Relaxed structures from a DFT study of these cases:
- an In vacancy with added H near the interface of amorphous Al2O3 on amorphous In3GaZn2O8
- an In vacancy near the interface of amorphous Al2O3 on amorphous In3GaZn2O8

They can include metastable forms and reference structures, such as a clean host or a free molecule. Learned potentials proposed many of the starting structures, and made any amorphous part.

A periodic cell (Al52Ga10In29O158Zn20, net moment 1 μB), relaxed in r2SCAN:
269
Lattice="11 0 0 0 11 0 0 0 26.1985" pbc="T T T"
O 7.523 9.465 0.247
O 0.355 10.123 0.198
In 8.291 3.517 0.314
In 2.531 3.761 0.629
O 5.566 7.119 0.626
Zn 3.566 0.388 0.782
Zn 6.918 0.225 0.852
O 9.233 5.195 0.999
Ga 5.723 5.229 1.071
In 3.485 7.466 1.109
In 9.394 9.166 1.09
O 5.937 3.184 1.167
O 1.337 7.774 1.177
O 3.841 5.222 1.435
In 0.089 6.073 1.409
Zn 0.029 2.46 1.597
O 9.157 2.274 1.705
O 3.269 9.714 1.734
O 3.268 2.074 1.933
Zn 1.331 9.76 1.958
O 1.02 3.999 2.279
O 9.413 7.523 2.395
O 5.832 0.151 2.458
O 8.816 10.59 2.54
O 0.843 0.825 2.571
Zn 8.444 5.751 2.687
In 5.293 2.159 2.837
O 6.515 5.623 2.785
O 3.93 7.301 3.172
Zn 4.078 5.222 3.432
Ga 10.286 0.135 3.504
Ga 2.305 1.58 3.489
Zn 8.825 2.786 3.508
O 0.552 6.544 3.602
O 0.2 9.475 3.611
In 4.263 9.507 3.57
O 7.129 2.032 3.973
O 9.411 4.547 4.025
Ga 10.174 7.759 4.089
O 6.134 8.971 4.214
In 7.237 10.751 4.15
O 3.573 0.448 4.275
O 4.691 3.582 4.259
In 0.622 4.47 4.319
Zn 2.295 7.16 4.291
O 10.044 1.582 4.579
In 6.378 6.924 4.552
O 2.611 5.319 4.826
O 1.748 2.612 4.915
O 8.512 7.155 4.981
O 2.864 8.802 5.187
Zn 1.101 9.554 5.379
O 8.895 10.218 5.469
In 6.303 2.948 5.676
O 6.825 5.076 5.816
O 10.814 8.119 5.882
O 6.378 0.534 6.016
Zn 4.328 0.527 6.056
In 8.948 5.05 6.064
O 4.98 6.959 6.127
In 3.159 3.909 6.179
O 0.089 4.905 6.318
In 9.196 1.067 6.421
Zn 1.123 1.676 6.572
O 4.522 2.384 6.646
O 8.128 2.992 6.758
In 8.862 8.45 6.758
O 1.025 10.737 6.861
Zn 0.365 6.622 7.092
In 3.815 8.32 7.079
Zn 5.779 5.702 7.343
O 10.53 2.127 7.573
O 4.291 10.322 7.607
O 9.309 6.477 7.668
O 2.134 2.865 7.761
O 7.115 8.761 7.766
O 1.731 7.844 7.884
O 4.181 4.738 8.012
In 6.434 10.779 8.013
Ga 0.927 9.56 8.248
O 8.441 0.464 8.343
In 4.06 2.612 8.722
In 8.072 2.548 8.822
O 6.088 1.84 8.943
O 10.18 9.239 8.857
In 0.445 3.127 9.127
O 6.477 5.886 9.201
O 4.346 7.954 9.151
Zn 8.564 5.668 9.263
In 6.529 8.018 9.639
O 9.372 3.947 9.695
O 1.855 9.734 9.847
Zn 2.21 7.634 9.882
In 4.032 10.057 9.935
O 3.453 1.084 9.98
In 4.469 5.499 10
O 6.15 10.064 10.093
In 9.414 0.054 10.161
O 10.956 1.399 10.343
O 1.894 3.905 10.376
O 8.508 7.272 10.431
Ga 10.153 8.117 10.383
O 0.47 6.934 10.636
Zn 1.677 0.571 10.678
O 4.655 3.481 10.674
O 8.062 1.634 10.868
Zn 6.005 1.841 10.921
O 3.112 6.502 11.114
Ga 3.073 2.99 11.63
O 9.964 9.581 11.571
O 6.216 7.208 11.832
In 9.296 2.94 11.879
In 1.44 5.434 11.902
O 3.709 9.903 12.051
Zn 8.177 6.415 12.171
O 2.14 1.545 12.281
O 10.891 4.036 12.417
O 8.023 4.585 12.529
O 5.364 1.476 12.673
O 5.848 8.096 12.755
O 2.965 4.277 12.91
Zn 5.181 10.589 12.979
O 10.054 1.417 13.299
O 8.669 7.783 13.435
Ga 10.004 9.104 13.36
Ga 0.91 1.41 13.601
In 2.591 9.112 13.55
O 0.632 8.308 13.764
Zn 4.072 5.412 13.91
O 0.898 5.664 14.078
O 3.583 7.318 14.071
Ga 5.806 2.392 14.171
Al 0.003 4.193 14.16
O 5.724 4.233 14.185
Al 7.604 4.346 14.236
O 7.661 2.54 14.433
O 1.408 10.834 14.384
In 7.076 8.341 14.632
O 6.223 10.267 14.556
O 0.913 2.831 14.776
O 9.459 10.01 14.873
O 9.449 4.533 14.96
Al 0.725 7.067 15.033
In 9.112 1.166 15.188
O 7.355 5.826 15.352
O 3.056 9.299 15.671
O 5.2 1.599 15.784
O 10.166 7.268 15.893
Al 3.648 7.577 15.917
O 4.06 5.726 16.026
Al 9.026 5.921 16.012
O 5.616 7.641 15.999
Al 6.064 0.045 16.147
Al 1.793 10.468 16.1
O 1.912 6.842 16.278
Al 9.741 8.991 16.332
O 2.93 3.451 16.429
Al 5.789 5.796 16.4
Al 1.234 2.608 16.549
O 8.046 8.543 16.635
O 7.717 0.442 16.684
O 10.351 2.022 16.718
Al 2.423 5.138 16.694
O 2.008 1.041 16.826
Al 4.505 2.844 16.919
O 0.313 9.681 16.899
O 0.573 4.279 17.088
O 5.776 4.11 17.188
O 5.476 9.867 17.347
Al 9.785 3.525 17.476
Al 6.519 8.279 17.502
O 8.882 5.096 17.55
O 8.04 2.836 17.888
O 3.867 7.754 17.892
O 6.631 6.367 17.978
Al 7.26 4.402 18.145
Al 7.879 1.16 18.305
O 2.603 10.227 18.256
O 4.225 1.933 18.391
Al 4.103 9.409 18.36
O 2.524 5.285 18.462
Al 0.851 9.596 18.638
Al 2.538 1.072 18.664
O 1.407 2.516 18.76
Al 2.698 6.948 18.937
Al 1.087 4.346 19.07
O 6.47 0.554 19.196
O 1.309 7.974 19.157
O 6.798 8.54 19.249
O 10.136 9.065 19.235
O 9.306 0.822 19.322
O 10.185 3.455 19.263
Al 10.871 1.8 19.529
O 0.012 5.722 19.491
O 0.762 0.164 19.561
Al 7.196 6.804 19.69
Al 5.055 1.516 19.934
O 7.487 4.722 19.898
Al 10.656 7.424 19.912
Al 9.414 5.027 20.02
O 8.903 6.803 20.055
O 4.532 9.369 20.159
Al 6.373 9.984 20.319
Al 9.469 10.313 20.254
O 3.343 0.879 20.388
O 3.419 6.783 20.538
O 5.866 2.84 20.926
O 1.836 4.276 20.873
O 5.912 6.396 20.869
O 7.969 10.182 21.095
O 0.424 1.879 21.27
Al 6.09 4.647 21.309
Al 4.802 7.768 21.297
O 5.548 0.366 21.416
Al 0.935 0.167 21.451
Al 3.774 10.489 21.491
Al 2.924 5.481 21.608
O 0.141 7.426 21.629
O 2.07 9.82 21.562
O 9.76 4.659 21.726
O 10.4 10.373 21.737
O 6.155 8.77 21.979
Al 1.368 3.073 22.075
O 4.34 4.567 22.194
Al 6.412 1.716 22.261
Al 1.693 8.142 22.397
Al 0.125 5.759 22.56
O 3.615 8.262 22.593
O 8.104 2.164 22.691
Al 7.557 9.508 22.671
O 7.142 4.788 22.822
O 1.904 6.298 22.784
Al 8.709 3.896 22.921
O 2.76 2.383 22.979
O 0.674 4.047 23.312
O 3.95 10.89 23.322
Al 10.458 9.983 23.442
O 0.978 0.406 23.45
Al 4.106 3.402 23.516
O 8.986 8.865 23.488
O 7.019 10.986 23.643
O 5.553 2.378 23.683
Al 2.618 0.854 23.887
O 0.745 8.792 23.875
O 10.071 5.954 23.957
O 4.998 6.396 24.083
Al 8.341 1.238 24.238
Al 6.544 5.717 24.239
Al 4.115 7.853 24.216
Al 5.366 10.742 24.387
Al 9.276 7.376 24.478
O 9.782 0.284 24.569
O 9.282 3.474 24.562
O 7.56 7.069 24.842
O 5.352 9.04 24.833
Al 10.988 4.022 24.916
O 3.978 3.394 25.295
Al 0.474 0.684 25.355
O 2.798 8.027 25.357
O 2.301 0.726 25.572
Al 5.648 2.58 25.61
O 6.562 4.561 25.579
Al 1.007 8.437 25.645
O 7.419 1.757 25.661
O 5.147 0.746 25.838
O 0.357 2.422 25.825
Al 6.536 8.166 25.831
O 10.241 7.834 25.87
O 1.022 5.012 25.976

A periodic cell (Al52Ga10In29O158Zn20, net moment 1 μB), relaxed in r2SCAN:
269
Lattice="11 0 0 0 11 0 0 0 26.1985" pbc="T T T"
O 7.526 9.489 0.24
O 0.328 10.083 0.202
In 8.24 3.542 0.367
O 5.531 7.159 0.627
In 2.53 3.75 0.655
Zn 6.962 0.264 0.838
Zn 3.588 0.361 0.784
O 9.206 5.207 1.003
Ga 5.705 5.265 1.061
In 3.455 7.47 1.115
In 9.392 9.144 1.064
O 5.937 3.206 1.161
O 1.309 7.749 1.163
O 3.826 5.227 1.434
In 0.074 6.044 1.403
Zn 0.025 2.402 1.639
O 9.149 2.268 1.697
O 3.252 9.699 1.747
O 3.259 2.051 1.932
Zn 1.314 9.753 1.964
O 1.006 3.973 2.275
O 5.835 0.161 2.423
O 9.421 7.517 2.374
O 8.817 10.576 2.523
O 0.832 0.786 2.6
Zn 8.435 5.76 2.703
In 5.291 2.157 2.818
O 6.505 5.641 2.763
O 3.911 7.285 3.175
Zn 4.069 5.212 3.441
Ga 2.305 1.554 3.496
Zn 8.825 2.78 3.504
Ga 10.254 0.088 3.558
O 0.546 6.515 3.593
O 0.2 9.445 3.615
In 4.235 9.483 3.588
O 7.126 2.028 3.96
O 9.403 4.543 4.02
Ga 10.181 7.743 4.072
In 7.218 10.751 4.118
O 4.677 3.562 4.241
O 6.119 8.973 4.203
O 3.575 0.429 4.284
In 0.611 4.443 4.323
Zn 2.282 7.134 4.302
In 6.365 6.926 4.535
O 10.042 1.588 4.574
O 2.595 5.293 4.832
O 1.744 2.592 4.915
O 8.507 7.152 4.954
O 2.848 8.78 5.19
Zn 1.093 9.537 5.39
O 8.918 10.234 5.405
In 6.283 2.941 5.658
O 6.813 5.066 5.743
O 10.809 8.1 5.87
O 6.385 0.542 6.007
Zn 4.32 0.532 6.07
In 8.926 5.053 6.059
O 4.931 6.925 6.076
In 3.129 3.905 6.212
O 0.07 4.882 6.318
In 9.136 1.085 6.397
Zn 1.103 1.645 6.555
O 4.512 2.389 6.66
In 8.867 8.457 6.723
O 8.094 3.008 6.77
O 1.027 10.712 6.875
Zn 0.341 6.602 7.095
In 3.805 8.286 7.076
Zn 5.721 5.637 7.266
O 10.508 2.095 7.543
O 4.285 10.29 7.594
O 9.319 6.487 7.655
O 7.102 8.78 7.679
O 2.111 2.833 7.757
O 1.714 7.831 7.871
In 6.408 10.776 8.011
O 4.151 4.739 8.062
O 8.413 0.461 8.322
Ga 0.901 9.54 8.261
In 8.032 2.543 8.83
In 4.034 2.634 8.751
O 10.142 9.21 8.843
O 6.058 1.812 8.955
O 6.556 5.854 9.004
In 0.407 3.096 9.096
O 4.375 7.907 9.135
Zn 8.565 5.645 9.237
In 6.536 7.963 9.522
O 9.368 3.921 9.689
Zn 2.095 7.564 9.844
O 1.838 9.694 9.859
In 4.019 9.999 9.926
O 3.445 1.035 9.952
In 9.384 0.022 10.131
In 4.606 5.567 10.074
O 6.143 9.984 10.082
O 10.934 1.36 10.327
O 1.857 3.813 10.367
O 8.379 7.249 10.435
Ga 10.042 8.056 10.363
Zn 1.667 0.577 10.632
O 0.342 6.846 10.563
O 4.645 3.442 10.708
O 8.052 1.608 10.861
Zn 5.984 1.825 10.933
O 2.999 6.459 11.041
O 9.9 9.536 11.536
Ga 3.034 2.963 11.625
In 1.403 5.378 11.847
O 5.801 6.176 11.766
In 9.32 2.888 11.871
Zn 7.713 6.316 12.09
O 3.714 9.912 12.06
O 2.161 1.482 12.296
O 10.985 3.866 12.442
O 8.168 4.524 12.62
O 5.436 1.415 12.707
O 3.043 4.301 12.879
Zn 4.745 5.101 12.991
Zn 5.187 10.548 13.022
O 10.067 1.361 13.305
O 8.451 7.774 13.312
Ga 9.859 9.031 13.304
O 5.135 7.957 13.36
In 2.419 9.394 13.514
Ga 0.9 1.484 13.595
O 0.587 8.369 13.703
O 0.783 5.723 13.939
O 3.954 7.667 13.931
Ga 5.925 2.277 14.219
O 5.855 4.109 14.212
Al 10.996 4.204 14.163
Al 7.709 4.276 14.301
O 7.756 2.467 14.52
O 1.374 10.938 14.489
O 6.253 10.279 14.593
In 7.024 8.318 14.658
O 0.944 2.877 14.793
O 9.427 9.947 14.846
Al 0.687 7.094 14.94
O 9.486 4.502 15.076
In 9.19 1.097 15.221
O 7.368 5.808 15.373
O 3.029 9.282 15.601
O 5.248 1.575 15.835
O 10.166 7.278 15.847
O 4.101 5.813 16.009
Al 3.707 7.613 16.004
Al 9.02 5.945 16.059
O 1.968 6.864 16.072
O 5.628 7.675 16.074
Al 6.114 0.033 16.202
Al 1.829 10.49 16.188
Al 9.742 8.99 16.329
O 2.967 3.481 16.43
Al 5.797 5.799 16.401
Al 1.27 2.646 16.561
Al 2.521 5.184 16.615
O 7.777 0.393 16.728
O 10.393 2.011 16.733
O 8.069 8.501 16.661
O 2.058 1.089 16.841
Al 4.529 2.851 16.923
O 0.303 9.7 16.905
O 0.573 4.301 17.069
O 5.782 4.123 17.193
Al 9.798 3.545 17.422
O 5.481 9.868 17.384
Al 6.551 8.279 17.548
O 8.892 5.128 17.602
O 8.05 2.853 17.851
O 3.816 7.797 17.903
O 6.629 6.375 18.003
Al 7.261 4.413 18.157
O 2.598 10.238 18.19
Al 7.902 1.185 18.316
O 4.243 1.966 18.411
O 2.51 5.346 18.397
Al 4.104 9.437 18.396
Al 0.832 9.622 18.648
Al 2.553 1.112 18.672
O 1.431 2.558 18.758
Al 1.086 4.387 19.012
Al 2.682 6.969 18.97
O 6.483 0.581 19.194
O 10.198 3.477 19.217
O 1.303 8.008 19.163
O 10.128 9.095 19.244
O 9.323 0.854 19.336
O 6.8 8.547 19.287
O 0.791 0.197 19.545
Al 10.886 1.835 19.513
O 0.021 5.762 19.451
Al 7.193 6.799 19.718
O 7.481 4.734 19.907
Al 10.642 7.447 19.911
Al 5.074 1.545 19.954
Al 9.425 5.037 19.962
O 8.904 6.814 20.05
O 4.523 9.383 20.171
Al 6.371 10.01 20.33
Al 9.459 10.344 20.262
O 3.347 0.889 20.38
O 3.412 6.797 20.558
O 1.828 4.315 20.871
O 5.908 6.408 20.896
O 5.875 2.853 20.96
O 7.963 10.219 21.101
O 0.432 1.9 21.256
Al 6.102 4.651 21.334
Al 4.804 7.782 21.326
Al 0.939 0.191 21.449
O 5.549 0.388 21.406
Al 3.777 10.514 21.496
O 9.809 4.649 21.649
Al 2.912 5.501 21.636
O 0.128 7.448 21.625
O 2.069 9.838 21.555
O 10.404 10.396 21.73
O 6.145 8.808 21.997
Al 1.35 3.108 22.065
O 4.332 4.588 22.213
Al 6.461 1.713 22.302
Al 1.677 8.163 22.398
Al 0.082 5.769 22.534
O 3.595 8.276 22.6
O 8.13 2.282 22.688
Al 7.536 9.583 22.688
O 7.152 4.853 22.84
O 1.86 6.307 22.802
O 2.735 2.411 22.992
Al 8.777 4.066 22.965
O 0.624 4.047 23.326
O 3.954 10.922 23.309
O 0.98 0.42 23.44
Al 10.434 10.009 23.434
Al 4.098 3.412 23.521
O 8.96 8.906 23.49
O 7.009 0.09 23.602
O 5.549 2.404 23.693
O 9.817 5.902 23.796
Al 2.616 0.866 23.885
O 0.722 8.811 23.866
O 4.968 6.434 24.086
Al 6.516 5.762 24.244
Al 4.103 7.9 24.228
Al 8.469 1.461 24.257
Al 9.215 7.384 24.437
Al 5.379 10.799 24.374
O 9.794 0.323 24.57
O 9.307 3.366 24.591
O 5.34 9.094 24.832
O 7.514 7.117 24.853
Al 0.035 3.861 24.956
O 3.959 3.396 25.303
Al 0.495 0.623 25.362
O 2.777 8.044 25.358
O 2.315 0.639 25.565
Al 5.639 2.591 25.605
O 6.548 4.605 25.582
Al 0.985 8.417 25.632
O 7.418 1.795 25.662
O 5.147 0.773 25.839
O 10.231 7.781 25.813
Al 6.507 8.212 25.843
O 0.415 2.343 25.868
O 0.984 4.963 25.965

A periodic cell (Al52Ga10In29O158Zn20, net moment 1 μB), relaxed in r2SCAN:
269
Lattice="11 0 0 0 11 0 0 0 26.1985" pbc="T T T"
O 7.524 9.462 0.232
O 0.358 10.124 0.188
In 8.286 3.516 0.314
In 2.521 3.759 0.605
O 5.566 7.11 0.611
Zn 3.572 0.395 0.787
Zn 6.951 0.22 0.889
O 9.241 5.199 0.978
Ga 5.715 5.219 1.065
In 3.487 7.461 1.098
In 9.384 9.156 1.095
O 5.94 3.178 1.166
O 1.339 7.773 1.178
O 3.832 5.22 1.41
In 0.093 6.072 1.421
Zn 0.013 2.513 1.583
O 9.148 2.289 1.725
O 3.259 9.716 1.718
O 3.259 2.09 1.921
Zn 1.325 9.758 1.944
O 1.005 4.039 2.271
O 9.352 7.533 2.411
O 5.81 0.158 2.458
O 0.829 0.856 2.527
O 8.766 10.613 2.504
Zn 8.426 5.75 2.659
In 5.28 2.165 2.839
O 6.503 5.612 2.776
O 3.907 7.299 3.16
Ga 10.266 0.183 3.412
Zn 4.034 5.221 3.405
Ga 2.287 1.595 3.469
Zn 8.78 2.794 3.529
O 0.493 6.569 3.607
O 0.139 9.501 3.559
In 4.249 9.509 3.553
O 7.093 2.027 4.001
O 9.376 4.558 4.017
Ga 10.104 7.777 4.109
O 4.661 3.595 4.24
O 6.12 8.951 4.16
In 7.204 10.739 4.165
O 3.537 0.445 4.254
In 0.585 4.484 4.316
Zn 2.253 7.172 4.257
O 9.999 1.556 4.563
In 6.354 6.909 4.55
O 2.568 5.334 4.78
O 1.71 2.626 4.883
O 8.466 7.169 5.019
O 2.836 8.811 5.158
Zn 1.061 9.562 5.301
O 8.81 10.171 5.515
In 6.262 2.983 5.687
O 6.776 5.089 5.839
O 10.773 8.153 5.878
Zn 4.3 0.545 6.031
O 6.329 0.483 6.025
In 3.137 3.932 6.147
In 8.898 5.07 6.055
O 5.026 7.051 6.165
O 0.045 4.896 6.318
In 9.159 1.031 6.402
Zn 1.1 1.674 6.536
O 4.49 2.369 6.622
O 8.119 2.978 6.72
In 8.787 8.455 6.837
O 1.002 10.741 6.77
Zn 0.325 6.637 7.047
In 3.775 8.349 7.049
Zn 5.684 5.725 7.407
O 10.5 2.038 7.584
O 9.304 6.499 7.647
O 4.245 10.361 7.62
O 2.091 2.863 7.721
O 4.098 4.76 7.878
O 1.707 7.858 7.858
O 7.083 8.809 7.99
In 6.384 10.815 8.053
Ga 0.872 9.576 8.164
O 8.4 0.453 8.344
In 4.068 2.795 8.69
In 8.081 2.554 8.784
O 10.144 9.231 8.805
O 6.069 1.868 8.909
In 0.423 3.147 9.056
Zn 8.545 5.696 9.237
O 6.521 5.878 9.164
O 4.186 8.063 9.178
O 9.38 3.965 9.636
Zn 2.402 7.421 9.722
O 1.712 9.954 9.736
In 3.825 10.186 9.796
In 6.488 8.04 9.852
O 3.382 1.318 10.039
In 9.431 0.042 10.122
Ga 10.244 8.115 10.345
O 5.962 10.137 10.275
O 10.852 1.51 10.405
O 1.854 3.873 10.355
O 8.627 7.266 10.423
O 0.654 6.99 10.536
Zn 1.567 0.637 10.722
O 4.771 3.494 10.702
In 5.055 5.523 10.739
O 8.059 1.626 10.837
Zn 6.071 1.929 10.908
O 3.187 6.34 11.088
Ga 3.083 2.901 11.465
O 10.024 9.578 11.54
O 6.147 7.01 11.701
In 9.35 2.911 11.807
In 1.405 5.411 11.829
O 3.545 9.857 11.873
Zn 8.002 6.403 12.09
Zn 5.324 10.524 12.213
O 2.114 1.586 12.314
O 10.877 4.074 12.393
O 7.993 4.525 12.476
O 5.407 1.406 12.625
O 3.098 4.346 12.717
O 10.067 1.446 13.319
Ga 10.024 9.074 13.331
O 8.639 7.78 13.367
Ga 0.911 1.396 13.643
In 2.691 9.155 13.559
O 0.677 8.303 13.716
O 5.698 9.601 13.863
Zn 4.086 5.417 13.955
O 0.975 5.625 14.037
O 5.7 4.147 14.14
Al 0.002 4.194 14.133
O 3.575 7.302 14.087
Ga 5.818 2.282 14.152
Al 7.586 4.295 14.188
O 1.446 10.834 14.407
O 7.652 2.506 14.474
In 7.067 8.153 14.594
O 6.644 10.418 14.699
O 0.949 2.859 14.766
O 9.444 4.535 14.903
O 9.542 9.999 14.854
Al 0.781 7.052 14.968
In 9.109 1.128 15.186
O 7.334 5.807 15.309
O 3.054 9.277 15.7
O 5.206 1.576 15.816
O 10.195 7.237 15.811
Al 3.636 7.56 15.919
O 4.066 5.702 16.027
Al 9.032 5.909 15.963
O 5.624 7.621 16.015
Al 1.798 10.45 16.122
Al 6.102 0.088 16.282
O 1.908 6.814 16.273
Al 9.773 8.954 16.287
O 2.938 3.439 16.429
Al 5.789 5.783 16.428
Al 1.236 2.6 16.543
O 8.083 8.472 16.598
O 10.361 2.029 16.697
Al 2.409 5.121 16.706
O 7.773 0.431 16.755
O 1.998 1.032 16.845
Al 4.511 2.838 16.927
O 0.319 9.654 16.916
O 0.587 4.27 17.096
O 5.789 4.098 17.196
O 5.485 9.838 17.357
Al 9.799 3.519 17.481
O 8.887 5.084 17.503
Al 6.563 8.27 17.492
O 8.06 2.833 17.915
O 3.866 7.727 17.892
O 6.651 6.352 17.981
Al 7.281 4.399 18.145
O 2.612 10.213 18.264
Al 7.914 1.169 18.358
O 4.231 1.921 18.398
Al 4.105 9.38 18.363
O 2.533 5.27 18.471
Al 2.538 1.058 18.678
Al 0.856 9.585 18.653
O 1.421 2.513 18.785
Al 2.702 6.932 18.948
Al 1.097 4.336 19.084
O 6.477 0.545 19.194
O 1.32 7.963 19.172
O 6.826 8.531 19.241
O 10.198 3.454 19.27
O 10.153 9.06 19.268
O 9.329 0.829 19.369
O 0.021 5.715 19.499
O 0.781 0.162 19.574
Al 10.891 1.8 19.554
Al 7.212 6.795 19.695
Al 5.058 1.501 19.941
O 7.507 4.715 19.899
Al 10.667 7.417 19.925
Al 9.428 5.02 20.042
O 8.915 6.795 20.065
O 4.545 9.349 20.158
Al 6.383 9.965 20.323
Al 9.483 10.307 20.279
O 3.353 0.861 20.398
O 3.431 6.77 20.546
O 5.88 2.823 20.927
O 1.84 4.275 20.887
O 5.922 6.382 20.863
O 7.976 10.176 21.103
O 0.434 1.875 21.29
Al 6.098 4.632 21.307
Al 4.814 7.753 21.301
O 5.557 0.346 21.416
Al 0.945 0.162 21.469
Al 3.782 10.466 21.502
Al 2.937 5.473 21.618
O 0.149 7.41 21.643
O 2.073 9.809 21.568
O 9.767 4.656 21.746
O 10.41 10.371 21.758
O 6.173 8.75 21.973
Al 1.38 3.07 22.089
O 4.353 4.552 22.189
Al 6.42 1.694 22.264
Al 1.701 8.138 22.405
Al 0.147 5.751 22.573
O 3.629 8.27 22.588
O 8.113 2.146 22.691
Al 7.566 9.496 22.679
O 7.146 4.776 22.818
O 1.926 6.298 22.795
Al 8.704 3.873 22.918
O 2.773 2.374 22.98
O 0.689 4.049 23.32
O 3.957 10.885 23.331
O 0.991 0.399 23.46
Al 4.121 3.389 23.514
O 8.997 8.854 23.497
Al 10.467 9.979 23.461
O 7.024 10.977 23.645
O 5.565 2.363 23.683
Al 2.629 0.852 23.898
O 0.749 8.782 23.88
O 10.114 5.944 23.991
O 5.006 6.393 24.059
Al 8.342 1.226 24.244
Al 6.548 5.708 24.235
Al 4.121 7.848 24.212
Al 5.373 10.736 24.398
Al 9.289 7.364 24.488
O 9.789 0.287 24.575
O 9.274 3.483 24.561
O 7.57 7.056 24.837
O 5.36 9.03 24.826
Al 10.969 4.073 24.912
O 3.987 3.388 25.289
Al 0.477 0.702 25.363
O 2.802 8.025 25.351
O 2.302 0.752 25.583
Al 5.651 2.567 25.613
O 6.56 4.553 25.574
Al 1.01 8.434 25.649
O 7.426 1.747 25.668
O 5.15 0.742 25.841
O 0.35 2.448 25.82
Al 6.543 8.157 25.826
O 10.242 7.833 25.882
O 1.031 5.033 25.972
